Relaxed structures from a DFT study of Cp adsorbed on Si-terminated Mo3Si(110)

They can include metastable forms and reference structures, such as a clean host or a free molecule. Learned potentials proposed many of the starting structures, and made any amorphous part.

A slab (C5H5Mo48Si24), relaxed in rev-vdW-DF2 with the first 32 atoms held:
82
Lattice="11.9807 0 0 -3.9936 11.2955 0 0 0 22.5" pbc="T T F"
Si 5.99 0 6
Si 9.984 1.412 6
Si 1.997 2.824 6
Si 5.99 4.236 6
Si -1.997 5.648 6
Si 1.997 7.06 6
Si 5.99 8.472 6
Si -1.997 9.884 6
Mo 0.499 0.706 6.865
Mo 3.494 0.706 6.865
Mo -0.499 3.53 6.865
Mo 8.486 3.53 6.865
Mo 4.493 6.354 6.865
Mo 7.488 6.354 6.865
Mo 0.499 9.178 6.865
Mo 3.494 9.178 6.865
Mo 7.987 0.706 7.729
Mo 5.99 2.118 7.729
Mo 3.994 3.53 7.729
Mo 1.997 4.942 7.729
Mo 0 6.354 7.729
Mo -1.997 7.766 7.729
Mo 7.987 9.178 7.729
Mo 5.99 10.589 7.729
Mo 1.498 2.118 8.594
Mo 10.483 2.118 8.594
Mo 6.489 4.942 8.594
Mo 9.485 4.942 8.594
Mo 2.496 7.766 8.594
Mo 5.491 7.766 8.594
Mo -1.498 10.589 8.594
Mo 1.498 10.589 8.594
Si 0.012 0.018 9.444
Si 3.994 1.413 9.424
Si 7.984 2.838 9.434
Si -0.007 4.226 9.437
Si 4.017 5.651 9.431
Si 7.983 7.05 9.428
Si 0.006 8.479 9.422
Si 3.977 9.884 9.436
Mo 9.408 0.644 10.315
Mo 6.525 0.822 10.34
Mo 2.568 3.594 10.306
Mo 1.433 6.273 10.315
Mo -1.441 6.438 10.319
Mo -2.556 9.096 10.319
Mo 6.555 9.263 10.307
Mo 5.44 3.422 10.395
Mo 0.007 2.127 11.144
Mo 6.002 6.38 11.146
Mo 3.994 7.773 11.149
Mo 1.986 9.159 11.148
Mo -0.017 10.576 11.137
Mo 2.015 0.723 11.179
Mo 9.984 3.534 11.166
Mo 7.998 4.958 11.155
Mo 3.521 5.052 12.033
Mo 0.45 4.882 12.109
Mo 8.446 7.706 12.107
Mo -0.455 7.838 12.097
Mo 4.447 10.501 12.069
Mo 7.532 10.641 12.106
Mo 7.643 2.256 12.203
Mo 4.401 1.958 12.277
Si 2.048 11.285 12.626
Si 9.995 1.335 12.682
Si 2.024 2.921 12.687
Si 5.966 4.31 12.697
Si -1.947 5.719 12.692
Si 1.941 6.998 12.686
Si 6.042 8.542 12.684
Si -2.041 9.827 12.689
C 5.655 1.139 14.373
C 4.857 2.401 14.378
C 7.083 1.544 14.55
C 5.839 3.574 14.489
C 7.19 2.926 14.56
H 7.863 0.845 14.842
H 8.105 3.476 14.787
H 5.267 0.314 14.988
H 3.982 2.43 15.032
H 5.623 4.3 15.287

A slab (C5H5Mo48Si24), relaxed in rev-vdW-DF2 with the first 32 atoms held:
82
Lattice="11.9807 0 0 -3.9936 11.2955 0 0 0 22.5" pbc="T T F"
Si 5.99 0 6
Si 9.984 1.412 6
Si 1.997 2.824 6
Si 5.99 4.236 6
Si -1.997 5.648 6
Si 1.997 7.06 6
Si 5.99 8.472 6
Si -1.997 9.884 6
Mo 0.499 0.706 6.865
Mo 3.494 0.706 6.865
Mo -0.499 3.53 6.865
Mo 8.486 3.53 6.865
Mo 4.493 6.354 6.865
Mo 7.488 6.354 6.865
Mo 0.499 9.178 6.865
Mo 3.494 9.178 6.865
Mo 7.987 0.706 7.729
Mo 5.99 2.118 7.729
Mo 3.994 3.53 7.729
Mo 1.997 4.942 7.729
Mo 0 6.354 7.729
Mo -1.997 7.766 7.729
Mo 7.987 9.178 7.729
Mo 5.99 10.589 7.729
Mo 1.498 2.118 8.594
Mo 10.483 2.118 8.594
Mo 6.489 4.942 8.594
Mo 9.485 4.942 8.594
Mo 2.496 7.766 8.594
Mo 5.491 7.766 8.594
Mo -1.498 10.589 8.594
Mo 1.498 10.589 8.594
Si 0 0.005 9.449
Si 3.988 1.401 9.438
Si 7.996 2.838 9.438
Si -0.008 4.223 9.432
Si 4.003 5.657 9.434
Si 7.977 7.047 9.438
Si 0.013 8.484 9.435
Si 3.988 9.88 9.451
Mo 9.418 0.625 10.311
Mo 6.557 0.781 10.32
Mo 5.43 3.449 10.318
Mo 2.556 3.615 10.321
Mo 1.439 6.268 10.319
Mo -1.432 6.436 10.315
Mo -2.547 9.093 10.305
Mo 6.526 9.254 10.333
Mo 3.991 7.757 11.144
Mo 2.005 0.712 11.16
Mo 0.004 2.126 11.159
Mo 9.988 3.534 11.155
Mo 7.989 4.949 11.158
Mo 5.985 6.355 11.159
Mo 2 9.174 11.159
Mo -0.001 10.589 11.158
Mo 4.449 2.063 12.11
Mo 7.547 2.199 12.09
Mo 0.452 4.875 12.103
Mo 3.54 5.006 12.109
Mo 8.446 7.705 12.077
Mo -0.454 7.831 12.104
Mo 7.541 10.666 12.054
Mo 4.415 10.475 12.173
Si 6.027 0.079 12.68
Si 9.931 1.336 12.669
Si 2.044 2.89 12.693
Si 5.95 4.174 12.688
Si -1.952 5.715 12.684
Si 1.953 6.995 12.687
Si -2.047 9.819 12.681
Si 6.03 8.477 12.778
H 3.371 9.193 14.412
C 4.405 9.47 14.615
C 5.515 8.494 14.736
H 5.301 7.447 14.978
C 4.859 10.693 15.103
H 8.253 0.301 15.192
C 6.586 9.224 15.402
H 7.561 8.8 15.641
C 6.212 10.539 15.561
H 10.828 0.043 15.958

A slab (C5H5Mo48Si24), relaxed in rev-vdW-DF2 with the first 32 atoms held:
82
Lattice="11.9807 0 0 -3.9936 11.2955 0 0 0 22.5" pbc="T T F"
Si 5.99 0 6
Si 9.984 1.412 6
Si 1.997 2.824 6
Si 5.99 4.236 6
Si -1.997 5.648 6
Si 1.997 7.06 6
Si 5.99 8.472 6
Si -1.997 9.884 6
Mo 0.499 0.706 6.865
Mo 3.494 0.706 6.865
Mo -0.499 3.53 6.865
Mo 8.486 3.53 6.865
Mo 4.493 6.354 6.865
Mo 7.488 6.354 6.865
Mo 0.499 9.178 6.865
Mo 3.494 9.178 6.865
Mo 7.987 0.706 7.729
Mo 5.99 2.118 7.729
Mo 3.994 3.53 7.729
Mo 1.997 4.942 7.729
Mo 0 6.354 7.729
Mo -1.997 7.766 7.729
Mo 7.987 9.178 7.729
Mo 5.99 10.589 7.729
Mo 1.498 2.118 8.594
Mo 10.483 2.118 8.594
Mo 6.489 4.942 8.594
Mo 9.485 4.942 8.594
Mo 2.496 7.766 8.594
Mo 5.491 7.766 8.594
Mo -1.498 10.589 8.594
Mo 1.498 10.589 8.594
Si 0.004 0.008 9.422
Si 3.994 1.413 9.424
Si 7.982 2.847 9.431
Si 0.006 4.22 9.436
Si 4.007 5.65 9.434
Si 7.98 7.052 9.428
Si 0.013 8.489 9.444
Si 3.986 9.873 9.437
Mo 9.429 0.619 10.315
Mo 6.526 0.796 10.306
Mo 2.593 3.602 10.339
Mo 1.464 6.261 10.315
Mo -1.439 6.444 10.307
Mo -2.553 9.094 10.319
Mo 6.55 9.259 10.318
Mo 5.406 3.446 10.396
Mo 1.99 0.686 11.138
Mo -0.014 2.102 11.148
Mo 9.991 3.533 11.149
Mo 8.008 4.961 11.146
Mo 2.003 9.187 11.144
Mo 6.002 6.369 11.155
Mo 3.997 7.767 11.166
Mo 0.01 10.613 11.179
Mo 7.582 2.18 12.033
Mo 0.43 4.869 12.069
Mo 8.443 7.708 12.107
Mo -0.465 7.824 12.106
Mo 4.453 10.523 12.109
Mo 7.542 10.655 12.097
Mo 3.572 5.134 12.202
Mo 4.373 1.98 12.279
Si 1.97 2.869 12.624
Si 6.073 0.058 12.688
Si 9.944 1.339 12.685
Si 6.069 4.24 12.698
Si -1.948 5.72 12.684
Si 1.921 7.044 12.683
Si 6.04 8.543 12.692
Si -2.036 9.823 12.69
C 4.643 2.562 14.38
C 3.188 2.885 14.374
C 5.415 3.884 14.489
C 3.083 4.365 14.549
C 4.347 4.935 14.558
H 2.161 4.862 14.84
H 4.553 5.981 14.79
H 4.968 1.748 15.033
H 2.54 2.239 14.984
H 6.169 3.928 15.29

A slab (C5H5Mo48Si24), relaxed in rev-vdW-DF2 with the first 32 atoms held:
82
Lattice="11.9807 0 0 -3.9936 11.2955 0 0 0 22.5" pbc="T T F"
Si 5.99 0 6
Si 9.984 1.412 6
Si 1.997 2.824 6
Si 5.99 4.236 6
Si -1.997 5.648 6
Si 1.997 7.06 6
Si 5.99 8.472 6
Si -1.997 9.884 6
Mo 0.499 0.706 6.865
Mo 3.494 0.706 6.865
Mo -0.499 3.53 6.865
Mo 8.486 3.53 6.865
Mo 4.493 6.354 6.865
Mo 7.488 6.354 6.865
Mo 0.499 9.178 6.865
Mo 3.494 9.178 6.865
Mo 7.987 0.706 7.729
Mo 5.99 2.118 7.729
Mo 3.994 3.53 7.729
Mo 1.997 4.942 7.729
Mo 0 6.354 7.729
Mo -1.997 7.766 7.729
Mo 7.987 9.178 7.729
Mo 5.99 10.589 7.729
Mo 1.498 2.118 8.594
Mo 10.483 2.118 8.594
Mo 6.489 4.942 8.594
Mo 9.485 4.942 8.594
Mo 2.496 7.766 8.594
Mo 5.491 7.766 8.594
Mo -1.498 10.589 8.594
Mo 1.498 10.589 8.594
Si -0.004 0.015 9.438
Si 3.996 1.394 9.436
Si 7.993 2.828 9.441
Si -0.009 4.228 9.428
Si 4.005 5.661 9.443
Si 7.972 7.045 9.444
Si 0.01 8.478 9.432
Si 3.982 9.874 9.432
Mo 9.386 0.628 10.311
Mo 6.582 0.783 10.337
Mo 5.459 3.437 10.307
Mo 2.553 3.619 10.311
Mo 1.442 6.273 10.32
Mo -1.439 6.434 10.321
Mo -2.558 9.086 10.31
Mo 6.512 9.278 10.316
Mo 1.991 0.703 11.149
Mo 0.016 2.137 11.149
Mo -0.018 10.571 11.145
Mo 9.986 3.538 11.167
Mo 7.985 4.928 11.184
Mo 5.992 6.349 11.154
Mo 3.998 7.772 11.179
Mo 1.997 9.175 11.161
Mo 4.422 2.035 12.055
Mo 0.453 4.877 12.106
Mo 3.543 5 12.106
Mo 8.447 7.708 12.109
Mo -0.452 7.829 12.101
Mo 7.552 10.661 12.08
Mo 4.359 10.442 12.237
Mo 7.615 2.239 12.293
Si 10.003 1.331 12.602
Si 5.941 0.051 12.658
Si 2.049 2.892 12.685
Si 5.921 4.163 12.684
Si -1.951 5.712 12.695
Si 1.95 6.988 12.694
Si 6.059 8.527 12.691
Si -2.045 9.812 12.684
C 8.69 1.116 14.364
C 4.299 10.969 14.463
C 7.49 1.939 14.578
C 2.882 10.999 14.831
C 6.424 1.027 14.931
H 9.599 1.436 14.896
H 7.552 2.945 14.995
H 4.966 10.288 14.999
H 2.303 10.115 15.101
H 5.416 1.331 15.215

A slab (C5H5Mo48Si24), relaxed in rev-vdW-DF2 with the first 32 atoms held:
82
Lattice="11.9807 0 0 -3.9936 11.2955 0 0 0 22.5" pbc="T T F"
Si 5.99 0 6
Si 9.984 1.412 6
Si 1.997 2.824 6
Si 5.99 4.236 6
Si -1.997 5.648 6
Si 1.997 7.06 6
Si 5.99 8.472 6
Si -1.997 9.884 6
Mo 0.499 0.706 6.865
Mo 3.494 0.706 6.865
Mo -0.499 3.53 6.865
Mo 8.486 3.53 6.865
Mo 4.493 6.354 6.865
Mo 7.488 6.354 6.865
Mo 0.499 9.178 6.865
Mo 3.494 9.178 6.865
Mo 7.987 0.706 7.729
Mo 5.99 2.118 7.729
Mo 3.994 3.53 7.729
Mo 1.997 4.942 7.729
Mo 0 6.354 7.729
Mo -1.997 7.766 7.729
Mo 7.987 9.178 7.729
Mo 5.99 10.589 7.729
Mo 1.498 2.118 8.594
Mo 10.483 2.118 8.594
Mo 6.489 4.942 8.594
Mo 9.485 4.942 8.594
Mo 2.496 7.766 8.594
Mo 5.491 7.766 8.594
Mo -1.498 10.589 8.594
Mo 1.498 10.589 8.594
Si 0.003 0.011 9.432
Si 3.976 1.408 9.436
Si 7.996 2.839 9.443
Si -0.005 4.221 9.432
Si 3.996 5.654 9.441
Si 7.979 7.041 9.444
Si 0.015 8.473 9.438
Si 3.988 9.872 9.428
Mo 9.427 0.626 10.32
Mo 6.554 0.789 10.312
Mo 5.413 3.469 10.307
Mo 2.537 3.643 10.335
Mo 1.457 6.234 10.31
Mo -1.411 6.408 10.316
Mo -2.562 9.088 10.309
Mo 6.545 9.259 10.321
Mo 1.985 0.682 11.144
Mo 2.009 9.198 11.149
Mo -0.001 10.583 11.149
Mo -0.002 2.117 11.161
Mo 9.989 3.536 11.179
Mo 7.982 4.942 11.154
Mo 5.977 6.347 11.185
Mo 4 7.77 11.168
Mo 4.438 2.024 12.055
Mo 7.526 2.183 12.106
Mo 8.445 7.709 12.109
Mo -0.453 7.849 12.08
Mo 4.447 10.524 12.106
Mo 7.532 10.655 12.101
Mo 0.404 4.766 12.237
Mo 3.563 5.096 12.295
Si 1.914 7.047 12.602
Si 6.037 0.071 12.685
Si 9.932 1.344 12.694
Si 2.06 2.794 12.656
Si 5.944 4.146 12.685
Si -1.968 5.73 12.69
Si 6.036 8.535 12.696
Si -2.048 9.814 12.684
C 2.146 5.731 14.367
C 0.915 4.883 14.466
C 3.316 4.869 14.581
C 1.406 3.556 14.837
C 2.804 3.562 14.936
H 2.15 6.697 14.897
H 0.05 5.292 14.996
H 4.246 5.257 14.999
H 0.76 2.719 15.102
H 3.421 2.71 15.22
